Relaxed surfaces of PdSi (Pnma)

Miller indices refer to the conventional cell with roughly a = 5.6 Å, b = 3.4 Å, c = 6.2 Å. A slab's termination, or an adsorbate's site, needn't be the most stable one. Unless it was free, the lattice is the bulk crystal's, which may come from another functional.

A (011) slab with O added as an adsorbate (OPd12Si12), relaxed in RPBE with the first 14 atoms held:
25
Lattice="5.6635 0 0 0 7.1326 0 0 0 22.3044" pbc="T T F"
Si 3.792 0.659 6.084
Si 4.704 4.226 6.084
Pd 5.658 2.073 6.863
Pd 2.837 5.639 6.863
Pd 2.896 2.787 7.095
Pd 5.599 6.354 7.095
Si 1.817 0.654 7.758
Si 1.015 4.221 7.758
Si 4.638 2.748 8.971
Si 3.857 6.314 8.971
Pd 0.022 0.624 9.778
Pd 2.81 4.19 9.778
Pd 2.853 1.248 10.027
Pd 5.642 4.814 10.027
Si 1.018 2.687 10.833
Si 1.803 6.261 10.836
Si 4.65 1.196 12.048
Si 3.872 4.761 12.061
Pd 2.751 2.634 12.692
Pd 0.075 6.215 12.719
Pd 5.659 3.314 12.916
Pd 2.836 6.9 12.944
Si 1.858 4.743 13.609
Si 1.043 1.175 13.884
O 0.589 1.378 15.36

A (011) slab with O added as an adsorbate (OPd12Si12), relaxed in RPBE with the first 14 atoms held:
25
Lattice="5.6635 0 0 0 7.1326 0 0 0 22.3044" pbc="T T F"
Si 3.792 0.659 6.084
Si 4.704 4.226 6.084
Pd 5.658 2.073 6.863
Pd 2.837 5.639 6.863
Pd 2.896 2.787 7.095
Pd 5.599 6.354 7.095
Si 1.817 0.654 7.758
Si 1.015 4.221 7.758
Si 4.638 2.748 8.971
Si 3.857 6.314 8.971
Pd 0.022 0.624 9.778
Pd 2.81 4.19 9.778
Pd 2.853 1.248 10.027
Pd 5.642 4.814 10.027
Si 1.033 2.724 10.823
Si 1.818 6.232 10.752
Si 4.7 1.263 12.019
Pd 2.826 2.767 12.605
Pd 2.871 6.934 12.781
Pd 0.065 6.293 12.954
Pd 0.03 3.357 13.059
Si 1.116 1.271 13.678
Si 1.758 4.818 13.706
Si 4.03 4.838 13.752
O 2.861 4.862 15.028
